Relaxed structures from a DFT study of HfI4 adsorbed on bare CoSi2(111), ending in a Si-Co-Si trilayer

They can include metastable forms and reference structures, such as a clean host or a free molecule. Learned potentials proposed many of the starting structures, and made any amorphous part.

A slab (Co27HfI4Si54), relaxed in r2SCAN+rVV10 with the first 27 atoms held:
86
Lattice="11.2586 0 0 -5.6293 9.7502 0 0 0 29" pbc="T T F"
Si 0 0 5
Si 3.753 0 5
Si 7.506 0 5
Si -1.876 3.25 5
Si 1.876 3.25 5
Si 5.629 3.25 5
Si -3.753 6.5 5
Si 0 6.5 5
Si 3.753 6.5 5
Co 0 2.167 5.766
Co 3.753 2.167 5.766
Co 7.506 2.167 5.766
Co -1.876 5.417 5.766
Co 1.876 5.417 5.766
Co 5.629 5.417 5.766
Co -3.753 8.667 5.766
Co 0 8.667 5.766
Co 3.753 8.667 5.766
Si 1.876 1.083 6.532
Si 5.629 1.083 6.532
Si 9.382 1.083 6.532
Si 0 4.333 6.532
Si 3.753 4.333 6.532
Si 7.506 4.333 6.532
Si -1.876 7.583 6.532
Si 1.876 7.583 6.532
Si 5.629 7.583 6.532
Si 0.015 2.173 8.046
Si 3.753 2.163 8.022
Si 7.49 2.155 8.039
Si -1.86 5.43 8.046
Si 1.875 5.416 8.022
Si 5.623 5.411 8.034
Si -3.731 8.671 8.046
Si -0.001 8.664 8.032
Si 3.738 8.654 8.039
Co 9.379 1.077 8.826
Co 3.741 4.324 8.823
Co 7.51 4.333 8.813
Co 5.634 7.582 8.814
Co 1.902 1.086 8.873
Co 5.607 1.069 8.864
Co 0.018 4.347 8.872
Co -1.853 7.592 8.905
Co 1.856 7.566 8.864
Si -1.873 3.248 9.607
Si 5.633 3.25 9.601
Si 3.759 6.498 9.601
Si 7.504 6.496 9.626
Si -5.626 9.748 9.608
Si 1.874 9.745 9.627
Si 1.881 3.248 9.667
Si 0.003 6.494 9.711
Si -1.877 9.748 9.711
Si 5.632 1.088 11.147
Si 9.372 1.071 11.111
Si 3.782 4.346 11.072
Si 7.495 4.32 11.089
Si 1.886 7.575 11.148
Si 5.617 7.573 11.09
Si 1.882 1.097 11.158
Si 0.02 4.323 11.157
Si -1.869 7.582 11.204
Co -0.002 0.005 11.895
Co -1.87 3.239 11.894
Co 5.634 3.257 11.899
Co 3.765 6.497 11.9
Co 7.498 6.492 11.931
Co 1.877 9.747 11.937
Co 3.737 0.007 12.111
Co 1.877 3.248 12.103
Co 0 6.476 12.11
Si 3.801 2.261 12.547
Si -1.976 5.348 12.549
Si 1.984 5.408 12.547
Si -3.858 8.611 12.549
Si 0.052 8.694 12.51
Si -0.049 2.135 12.597
Si 7.517 2.182 12.579
Si 5.632 5.415 12.574
Si 3.773 8.666 12.579
Hf 1.971 3.301 14.644
I 3.444 0.567 14.728
I 0.337 5.945 14.728
I -0.008 2.156 16.129
I 3.877 4.405 16.209

A slab (Co27HfI4Si54), relaxed in r2SCAN+rVV10 with the first 27 atoms held:
86
Lattice="11.2586 0 0 -5.6293 9.7502 0 0 0 29" pbc="T T F"
Si 0 0 5
Si 3.753 0 5
Si 7.506 0 5
Si -1.876 3.25 5
Si 1.876 3.25 5
Si 5.629 3.25 5
Si -3.753 6.5 5
Si 0 6.5 5
Si 3.753 6.5 5
Co 0 2.167 5.766
Co 3.753 2.167 5.766
Co 7.506 2.167 5.766
Co -1.876 5.417 5.766
Co 1.876 5.417 5.766
Co 5.629 5.417 5.766
Co -3.753 8.667 5.766
Co 0 8.667 5.766
Co 3.753 8.667 5.766
Si 1.876 1.083 6.532
Si 5.629 1.083 6.532
Si 9.382 1.083 6.532
Si 0 4.333 6.532
Si 3.753 4.333 6.532
Si 7.506 4.333 6.532
Si -1.876 7.583 6.532
Si 1.876 7.583 6.532
Si 5.629 7.583 6.532
Si 0.002 2.168 8.032
Si 3.753 2.167 8.022
Si 7.509 2.167 8.022
Si -1.87 5.394 8.046
Si 1.873 5.394 8.046
Si 5.632 5.399 8.046
Si -3.75 8.684 8.039
Si 0.001 8.673 8.034
Si 3.755 8.684 8.039
Co 5.631 1.096 8.823
Co -1.873 7.577 8.814
Co 1.88 7.578 8.813
Co 5.633 7.587 8.826
Co 1.881 1.108 8.864
Co 9.384 1.108 8.864
Co 0.004 4.307 8.905
Co 3.75 4.309 8.873
Co 7.516 4.308 8.874
Si 0.003 0.003 9.627
Si -3.75 6.496 9.609
Si 0.003 6.501 9.626
Si 3.757 6.496 9.608
Si -1.872 9.744 9.6
Si 1.878 9.745 9.6
Si -1.875 3.249 9.711
Si 1.883 3.249 9.711
Si 5.633 3.244 9.667
Si 5.633 1.048 11.072
Si 1.888 1.076 11.147
Si 9.38 1.076 11.147
Si -1.873 7.596 11.09
Si 1.883 7.596 11.089
Si 5.635 7.595 11.111
Si 0.005 4.325 11.204
Si 3.772 4.318 11.157
Si 7.496 4.318 11.159
Co 0.004 6.508 11.931
Co 3.767 6.497 11.895
Co 7.5 6.496 11.897
Co -5.626 9.748 11.937
Co -1.868 9.738 11.898
Co 1.874 9.739 11.898
Co 5.632 3.247 12.105
Co 1.897 3.259 12.11
Co 9.368 3.258 12.111
Si 0.003 2.105 12.51
Si 3.814 2.074 12.546
Si 7.449 2.074 12.546
Si -1.88 5.532 12.549
Si 1.886 5.534 12.549
Si 5.633 5.472 12.599
Si -3.742 8.646 12.579
Si 3.745 8.646 12.579
Si 0.003 8.662 12.573
Hf 5.631 3.142 14.646
I 2.526 3.23 14.728
I 8.738 3.223 14.729
I 5.627 0.929 16.197
I 5.636 5.412 16.154

A slab (Co27HfI4Si54), relaxed in r2SCAN+rVV10 with the first 27 atoms held:
86
Lattice="11.2586 0 0 -5.6293 9.7502 0 0 0 29" pbc="T T F"
Si 0 0 5
Si 3.753 0 5
Si 7.506 0 5
Si -1.876 3.25 5
Si 1.876 3.25 5
Si 5.629 3.25 5
Si -3.753 6.5 5
Si 0 6.5 5
Si 3.753 6.5 5
Co 0 2.167 5.766
Co 3.753 2.167 5.766
Co 7.506 2.167 5.766
Co -1.876 5.417 5.766
Co 1.876 5.417 5.766
Co 5.629 5.417 5.766
Co -3.753 8.667 5.766
Co 0 8.667 5.766
Co 3.753 8.667 5.766
Si 1.876 1.083 6.532
Si 5.629 1.083 6.532
Si 9.382 1.083 6.532
Si 0 4.333 6.532
Si 3.753 4.333 6.532
Si 7.506 4.333 6.532
Si -1.876 7.583 6.532
Si 1.876 7.583 6.532
Si 5.629 7.583 6.532
Si 0.011 2.179 8.044
Si 3.742 2.164 8.033
Si 7.506 2.156 8.041
Si -1.877 5.425 8.035
Si 1.878 5.422 8.029
Si 5.635 5.432 8.036
Si -3.737 8.661 8.033
Si -0.001 8.668 8.025
Si 3.747 8.662 8.041
Co 5.615 1.077 8.838
Co 9.399 1.08 8.849
Co 3.759 4.339 8.82
Co 7.507 4.33 8.829
Co 1.876 1.067 8.866
Co 0.003 4.356 8.857
Co -1.855 7.582 8.871
Co 1.86 7.578 8.86
Co 5.638 7.599 8.862
Si 7.504 0.004 9.621
Si 5.628 3.249 9.614
Si -1.872 3.252 9.63
Si 1.887 3.251 9.617
Si -3.748 6.493 9.626
Si 3.752 6.5 9.627
Si 0 0.002 9.675
Si 0.007 6.502 9.68
Si -1.873 9.747 9.67
Si 1.894 1.081 11.146
Si 5.606 1.116 11.111
Si 9.39 1.089 11.138
Si 3.775 4.334 11.097
Si 7.488 4.312 11.106
Si 0.014 4.38 11.138
Si -1.837 7.572 11.141
Si 1.867 7.575 11.141
Si 5.616 7.584 11.147
Co 7.501 0.025 11.912
Co -1.869 3.248 11.937
Co 1.893 3.249 11.907
Co 5.623 3.249 11.922
Co 3.759 6.51 11.937
Co 7.51 6.487 11.928
Co -0.007 0.015 12.041
Co 0.01 6.514 12.101
Co -1.882 9.741 12.093
Si 0.016 2.266 12.544
Si -1.94 5.354 12.528
Si -3.75 8.604 12.47
Si 3.684 8.649 12.53
Si 3.759 2.197 12.625
Si 7.495 2.183 12.591
Si 1.96 5.36 12.551
Si 5.618 5.391 12.589
Si 0.038 8.786 12.563
I 0.472 0.326 14.637
I -0.076 7.008 14.71
Hf -2.206 9.091 14.685
I 4.405 1.462 16.027
I -3.27 7.511 16.676

A slab (Co27HfI4Si54), relaxed in r2SCAN+rVV10 with the first 27 atoms held:
86
Lattice="11.2586 0 0 -5.6293 9.7502 0 0 0 29" pbc="T T F"
Si 0 0 5
Si 3.753 0 5
Si 7.506 0 5
Si -1.876 3.25 5
Si 1.876 3.25 5
Si 5.629 3.25 5
Si -3.753 6.5 5
Si 0 6.5 5
Si 3.753 6.5 5
Co 0 2.167 5.766
Co 3.753 2.167 5.766
Co 7.506 2.167 5.766
Co -1.876 5.417 5.766
Co 1.876 5.417 5.766
Co 5.629 5.417 5.766
Co -3.753 8.667 5.766
Co 0 8.667 5.766
Co 3.753 8.667 5.766
Si 1.876 1.083 6.532
Si 5.629 1.083 6.532
Si 9.382 1.083 6.532
Si 0 4.333 6.532
Si 3.753 4.333 6.532
Si 7.506 4.333 6.532
Si -1.876 7.583 6.532
Si 1.876 7.583 6.532
Si 5.629 7.583 6.532
Si 0.028 2.156 8.032
Si 3.752 2.189 8.038
Si 7.499 2.164 8.037
Si -1.875 5.417 8.039
Si 1.876 5.408 8.03
Si 5.631 5.417 8.028
Si -3.771 8.662 8.045
Si 0.019 8.661 8.049
Si 3.766 8.679 8.03
Co 9.4 1.09 8.819
Co 0.009 4.317 8.828
Co 7.505 4.329 8.833
Co -1.872 7.595 8.835
Co 1.901 1.079 8.855
Co 5.615 1.081 8.853
Co 3.754 4.362 8.87
Co 1.912 7.572 8.878
Co 5.603 7.571 8.871
Si 0.01 0.002 9.62
Si 7.517 0.013 9.565
Si 1.88 3.244 9.641
Si -1.872 3.253 9.618
Si 5.635 3.251 9.629
Si -3.749 6.5 9.603
Si 0 6.489 9.569
Si 3.769 6.495 9.691
Si -1.875 9.746 9.673
Si 1.884 1.078 11.144
Si 5.63 1.074 11.142
Si 9.397 1.133 11.089
Si 0.001 4.304 11.104
Si 7.521 4.312 11.111
Si 3.757 4.362 11.12
Si -1.863 7.591 11.119
Si 1.969 7.538 11.174
Si 5.595 7.565 11.161
Co 0.015 6.508 11.842
Co 1.896 9.745 11.839
Co -0.001 0.012 11.915
Co 5.615 3.247 11.941
Co -1.866 3.267 11.937
Co -3.727 6.514 11.888
Co 1.895 3.247 11.962
Co -1.89 9.73 12.037
Co 3.781 6.435 12.256
Si 3.757 2.156 12.523
Si 7.533 2.158 12.54
Si -3.818 8.63 12.522
Si 0.076 8.627 12.504
Si 3.76 8.773 12.535
Si -0.019 2.167 12.586
Si -1.861 5.429 12.555
Si 1.74 5.39 12.558
Si 5.8 5.391 12.563
Hf 3.751 4.298 14.152
I -1.302 9.418 14.599
I 3.687 7.239 14.79
I 5.957 4.064 15.796
I 1.843 3.666 16.006

A slab (Co27HfI4Si54), relaxed in r2SCAN+rVV10 with the first 27 atoms held:
86
Lattice="11.2586 0 0 -5.6293 9.7502 0 0 0 29" pbc="T T F"
Si 0 0 5
Si 3.753 0 5
Si 7.506 0 5
Si -1.876 3.25 5
Si 1.876 3.25 5
Si 5.629 3.25 5
Si -3.753 6.5 5
Si 0 6.5 5
Si 3.753 6.5 5
Co 0 2.167 5.766
Co 3.753 2.167 5.766
Co 7.506 2.167 5.766
Co -1.876 5.417 5.766
Co 1.876 5.417 5.766
Co 5.629 5.417 5.766
Co -3.753 8.667 5.766
Co 0 8.667 5.766
Co 3.753 8.667 5.766
Si 1.876 1.083 6.532
Si 5.629 1.083 6.532
Si 9.382 1.083 6.532
Si 0 4.333 6.532
Si 3.753 4.333 6.532
Si 7.506 4.333 6.532
Si -1.876 7.583 6.532
Si 1.876 7.583 6.532
Si 5.629 7.583 6.532
Si 3.768 2.145 8.04
Si -0.01 2.176 8.048
Si 7.505 2.171 8.026
Si -1.877 5.429 8.03
Si 5.66 5.416 8.04
Si -3.734 8.656 8.046
Si -0.009 8.664 8.032
Si 3.742 8.671 8.05
Si 1.855 5.429 8.052
Co 1.878 1.078 8.841
Co 5.643 1.067 8.835
Co 9.376 1.089 8.824
Co 3.765 4.328 8.796
Co 7.528 4.332 8.836
Co 5.637 7.585 8.844
Co -0.017 4.345 8.882
Co -1.861 7.578 8.867
Co 1.856 7.591 8.886
Si 1.882 3.251 9.528
Si 3.757 6.496 9.526
Si 0 0.001 9.606
Si 5.644 3.245 9.584
Si -3.738 6.495 9.644
Si -1.863 9.744 9.637
Si 7.509 0.006 9.667
Si 9.378 3.244 9.667
Si -0.01 6.502 9.694
Si 1.89 1.054 11.139
Si 5.654 1.101 11.11
Si 9.374 1.086 11.054
Si 3.777 4.328 11.07
Si 7.517 4.318 11.112
Si 5.659 7.6 11.144
Si -0.052 4.336 11.182
Si -1.865 7.586 11.163
Si 1.831 7.633 11.19
Co 1.89 3.258 11.796
Co 3.748 6.498 11.795
Co 3.773 0.01 11.941
Co 11.227 0.028 11.921
Co 5.609 3.276 11.871
Co 7.559 0.053 12.028
Co 9.374 3.174 12.04
Co -3.752 6.498 11.951
Co -0.023 6.487 12.051
Si 1.932 5.386 12.41
Si 3.772 2.181 12.52
Si 5.626 5.41 12.528
Si 0.09 2.191 12.555
Si 7.373 2.244 12.618
Si -1.959 5.349 12.595
Si 3.771 8.593 12.552
Si -3.743 8.669 12.581
Si 0.022 8.767 12.645
Hf 9.32 1.128 14.103
I -0.041 6.989 14.658
I 0.445 2.271 15.273
I 4.037 8.264 15.269
I 7.633 2.031 16.064

A slab (Co27HfI4Si54), relaxed in rev-vdW-DF2 with the first 27 atoms held:
86
Lattice="11.3464 0 0 -5.6732 9.8263 0 0 0 29.2262" pbc="T T F"
Si 0 0 5.039
Si 3.782 0 5.039
Si 7.564 0 5.039
Si -1.891 3.275 5.039
Si 1.891 3.275 5.039
Si 5.673 3.275 5.039
Si -3.782 6.551 5.039
Si 0 6.551 5.039
Si 3.782 6.551 5.039
Co 0 2.184 5.811
Co 3.782 2.184 5.811
Co 7.565 2.184 5.811
Co -1.891 5.459 5.811
Co 1.891 5.459 5.811
Co 5.673 5.459 5.811
Co -3.782 8.735 5.811
Co 0 8.735 5.811
Co 3.782 8.735 5.811
Si 1.891 1.091 6.583
Si 5.673 1.091 6.583
Si 9.455 1.091 6.583
Si 0 4.367 6.583
Si 3.782 4.367 6.583
Si 7.564 4.367 6.583
Si -1.891 7.642 6.583
Si 1.891 7.642 6.583
Si 5.673 7.642 6.583
Si 0.013 2.188 8.109
Si 3.781 2.179 8.085
Si 7.548 2.172 8.1
Si -1.875 5.473 8.108
Si 1.888 5.458 8.085
Si 5.667 5.454 8.094
Si -3.76 8.739 8.109
Si -0.003 8.731 8.094
Si 3.767 8.721 8.101
Co 1.915 1.093 8.946
Co 5.65 1.077 8.939
Co 9.45 1.084 8.898
Co 0.017 4.38 8.945
Co 3.772 4.359 8.891
Co 7.569 4.368 8.884
Co 1.87 7.625 8.939
Co 5.68 7.641 8.885
Co -1.868 7.652 8.984
Si -1.888 3.272 9.693
Si 1.896 3.273 9.748
Si 5.678 3.275 9.681
Si 7.564 6.547 9.714
Si 3.788 6.551 9.682
Si -5.67 9.824 9.694
Si 1.887 9.82 9.714
Si 0.002 6.543 9.797
Si -1.893 9.825 9.798
Si 5.673 1.093 11.242
Si 9.442 1.078 11.2
Si 3.811 4.381 11.158
Si 7.554 4.355 11.177
Si 1.897 7.635 11.242
Si 5.661 7.632 11.178
Si 1.897 1.106 11.253
Si 0.02 4.357 11.252
Si -1.88 7.643 11.303
Co 11.341 0.006 11.999
Co 5.68 3.283 11.999
Co 9.461 3.262 11.997
Co 3.795 6.55 11.999
Co 7.557 6.543 12.039
Co 1.889 9.822 12.046
Co 3.764 0.013 12.218
Co 1.887 3.27 12.204
Co 0.004 6.523 12.217
Si 0.048 8.761 12.65
Si -0.054 2.15 12.728
Si 7.576 2.2 12.708
Si 3.831 2.289 12.668
Si -1.994 5.386 12.68
Si 2.007 5.447 12.668
Si 5.675 5.458 12.701
Si -3.893 8.679 12.679
Si 3.803 8.736 12.709
Hf 1.973 3.319 14.753
I 3.418 0.554 14.862
I 0.298 5.957 14.862
I -0.014 2.174 16.252
I 3.907 4.441 16.283

A slab (Co27HfI4Si54), relaxed in vdW-DF2 with the first 27 atoms held:
86
Lattice="11.6053 0 0 -5.8027 10.0505 0 0 0 29.8932" pbc="T T F"
Si 0 0 5.154
Si 3.869 0 5.154
Si 7.737 0 5.154
Si -1.934 3.35 5.154
Si 1.934 3.35 5.154
Si 5.802 3.35 5.154
Si -3.869 6.7 5.154
Si 0 6.7 5.154
Si 3.869 6.7 5.154
Co 0 2.234 5.944
Co 3.869 2.234 5.944
Co 7.737 2.234 5.944
Co -1.934 5.584 5.944
Co 1.934 5.584 5.944
Co 5.802 5.584 5.944
Co -3.869 8.934 5.944
Co 0 8.934 5.944
Co 3.869 8.934 5.944
Si 1.934 1.116 6.733
Si 5.802 1.116 6.733
Si 9.671 1.116 6.733
Si 0 4.466 6.733
Si 3.869 4.466 6.733
Si 7.737 4.466 6.733
Si -1.934 7.817 6.733
Si 1.934 7.817 6.733
Si 5.802 7.817 6.733
Si 0.026 2.212 8.271
Si 3.872 2.229 8.267
Si 7.723 2.228 8.287
Si -1.925 5.58 8.299
Si 1.936 5.565 8.273
Si 5.786 5.568 8.285
Si 0.001 8.934 8.287
Si 3.889 8.941 8.279
Si -3.867 8.959 8.287
Co 5.782 1.103 9.147
Co 9.685 1.127 9.096
Co 0.017 4.433 9.13
Co 3.851 4.449 9.141
Co 7.732 4.465 9.111
Co -1.938 7.837 9.144
Co 1.95 7.812 9.1
Co 5.811 7.813 9.101
Co 1.962 1.131 9.181
Si 0.005 6.69 9.839
Si 7.749 0.003 9.882
Si 5.802 3.351 9.947
Si 9.669 3.35 9.944
Si 3.894 6.687 9.925
Si 7.735 6.694 9.945
Si -5.796 10.047 9.931
Si 3.865 0.001 10.036
Si 1.941 3.346 10.008
Si 5.812 1.09 11.512
Si 9.669 1.107 11.457
Si 0.046 4.42 11.511
Si 3.839 4.439 11.516
Si 7.738 4.45 11.482
Si -1.926 7.836 11.52
Si 2.025 7.796 11.455
Si 5.806 7.804 11.466
Si 1.951 1.144 11.563
Co 0.043 6.682 12.159
Co 1.956 10.028 12.228
Co -0.002 0.013 12.274
Co -1.917 3.334 12.299
Co 5.8 3.323 12.301
Co -3.848 6.694 12.312
Co 3.899 6.668 12.288
Co 3.855 0.021 12.468
Co 1.916 3.341 12.66
Si -1.934 5.567 12.95
Si 0.09 8.864 12.9
Si 7.753 2.233 13.011
Si 1.955 5.634 13.039
Si 5.839 5.572 13.03
Si -3.965 8.884 12.996
Si 3.887 8.912 13.014
Si -0.061 2.203 13.086
Si 3.892 2.313 13.065
I -1.099 9.515 15.193
Hf 1.754 3.526 15.328
I -0.116 5.255 16.416
I 1.136 1.11 16.544
I 4.143 4.237 16.52

A slab (Co27HfI4Si54), relaxed in rev-vdW-DF2 with the first 27 atoms held:
86
Lattice="11.3464 0 0 -5.6732 9.8263 0 0 0 29.2262" pbc="T T F"
Si 0 0 5.039
Si 3.782 0 5.039
Si 7.564 0 5.039
Si -1.891 3.275 5.039
Si 1.891 3.275 5.039
Si 5.673 3.275 5.039
Si -3.782 6.551 5.039
Si 0 6.551 5.039
Si 3.782 6.551 5.039
Co 0 2.184 5.811
Co 3.782 2.184 5.811
Co 7.565 2.184 5.811
Co -1.891 5.459 5.811
Co 1.891 5.459 5.811
Co 5.673 5.459 5.811
Co -3.782 8.735 5.811
Co 0 8.735 5.811
Co 3.782 8.735 5.811
Si 1.891 1.091 6.583
Si 5.673 1.091 6.583
Si 9.455 1.091 6.583
Si 0 4.367 6.583
Si 3.782 4.367 6.583
Si 7.564 4.367 6.583
Si -1.891 7.642 6.583
Si 1.891 7.642 6.583
Si 5.673 7.642 6.583
Si -0.006 2.191 8.112
Si 3.795 2.161 8.103
Si 7.563 2.187 8.091
Si -1.891 5.472 8.093
Si 1.871 5.47 8.114
Si 5.703 5.459 8.102
Si -3.763 8.724 8.106
Si -0.01 8.731 8.094
Si 3.771 8.736 8.114
Co 1.893 1.082 8.912
Co 5.688 1.076 8.907
Co 9.449 1.096 8.893
Co 3.794 4.362 8.864
Co 7.587 4.365 8.909
Co -1.878 7.638 8.941
Co 5.683 7.646 8.914
Co -0.017 4.377 8.951
Co 1.87 7.651 8.955
Si 1.898 3.275 9.628
Si 3.785 6.547 9.626
Si 0.001 0 9.7
Si 5.684 3.271 9.669
Si -3.768 6.546 9.73
Si -1.878 9.82 9.728
Si 7.567 0.004 9.756
Si 9.452 3.27 9.754
Si -0.01 6.552 9.777
Si 9.447 1.094 11.145
Si 1.904 1.063 11.227
Si 5.697 1.108 11.203
Si 3.804 4.361 11.157
Si 7.577 4.35 11.207
Si 5.7 7.658 11.231
Si -0.045 4.371 11.272
Si -1.88 7.644 11.257
Si 1.847 7.684 11.279
Co 1.904 3.28 11.916
Co 3.777 6.55 11.913
Co 11.31 0.029 12.037
Co 5.653 3.3 11.975
Co 3.801 0.009 12.052
Co 7.623 0.05 12.136
Co 9.45 3.193 12.144
Co -0.022 6.538 12.14
Co 7.564 6.548 12.055
Si 1.955 5.422 12.576
Si 0.096 2.21 12.692
Si 3.794 2.202 12.668
Si 7.432 2.26 12.749
Si -1.974 5.389 12.727
Si 5.662 5.454 12.671
Si -3.78 8.74 12.72
Si 3.801 8.652 12.69
Si 0.024 8.837 12.771
Hf 9.402 1.129 14.243
I -0.025 6.945 14.783
I 0.385 2.283 15.483
I 4.033 8.38 15.481
I 7.624 2.095 16.111

A slab (Co27HfI4Si54), relaxed in vdW-DF2 with the first 27 atoms held:
86
Lattice="11.6053 0 0 -5.8027 10.0505 0 0 0 29.8932" pbc="T T F"
Si 0 0 5.154
Si 3.869 0 5.154
Si 7.737 0 5.154
Si -1.934 3.35 5.154
Si 1.934 3.35 5.154
Si 5.802 3.35 5.154
Si -3.869 6.7 5.154
Si 0 6.7 5.154
Si 3.869 6.7 5.154
Co 0 2.234 5.944
Co 3.869 2.234 5.944
Co 7.737 2.234 5.944
Co -1.934 5.584 5.944
Co 1.934 5.584 5.944
Co 5.802 5.584 5.944
Co -3.869 8.934 5.944
Co 0 8.934 5.944
Co 3.869 8.934 5.944
Si 1.934 1.116 6.733
Si 5.802 1.116 6.733
Si 9.671 1.116 6.733
Si 0 4.466 6.733
Si 3.869 4.466 6.733
Si 7.737 4.466 6.733
Si -1.934 7.817 6.733
Si 1.934 7.817 6.733
Si 5.802 7.817 6.733
Si 0 2.244 8.283
Si 3.87 2.218 8.284
Si 7.745 2.234 8.271
Si -1.929 5.594 8.272
Si 1.919 5.591 8.293
Si 5.824 5.591 8.285
Si -3.847 8.922 8.28
Si -0.005 8.934 8.273
Si 3.857 8.927 8.287
Co 1.928 1.103 9.123
Co 5.817 1.109 9.114
Co 9.675 1.114 9.09
Co 3.876 4.466 9.085
Co 7.758 4.462 9.12
Co 5.812 7.828 9.128
Co -0.014 4.475 9.162
Co -1.913 7.811 9.151
Co 1.912 7.821 9.165
Si 1.944 3.349 9.921
Si 5.807 3.353 9.922
Si 3.873 6.698 9.92
Si 0.003 0 9.987
Si 7.739 0.002 9.995
Si 9.671 3.342 10
Si -3.859 6.7 9.96
Si -0.004 6.696 10.036
Si -1.926 10.048 9.957
Si 9.673 1.108 11.397
Si 1.943 1.092 11.497
Si 5.819 1.15 11.47
Si -0.024 4.472 11.544
Si 3.887 4.467 11.452
Si 7.749 4.456 11.48
Si -1.913 7.816 11.526
Si 1.895 7.836 11.549
Si 5.824 7.838 11.508
Co 3.888 0.005 12.321
Co 1.941 3.343 12.268
Co 5.804 3.372 12.28
Co -3.86 6.706 12.325
Co 3.868 6.718 12.267
Co 7.783 0.046 12.399
Co 11.565 0.036 12.392
Co 9.668 3.267 12.425
Co -0.019 6.678 12.452
Si 0.063 2.252 13.034
Si 3.878 2.257 13.026
Si -2.031 5.5 13.033
Si 2.031 5.529 12.98
Si 5.785 5.589 13.033
Si 3.871 8.899 13.027
Si 7.663 2.275 13.06
Si -3.879 8.95 13.055
Si 0.024 9.046 13.075
Hf 9.696 1.131 14.892
I -0.024 7.241 15.242
I 0.114 2.533 16.306
I 4.167 8.738 16.303
I 7.511 2.13 16.384
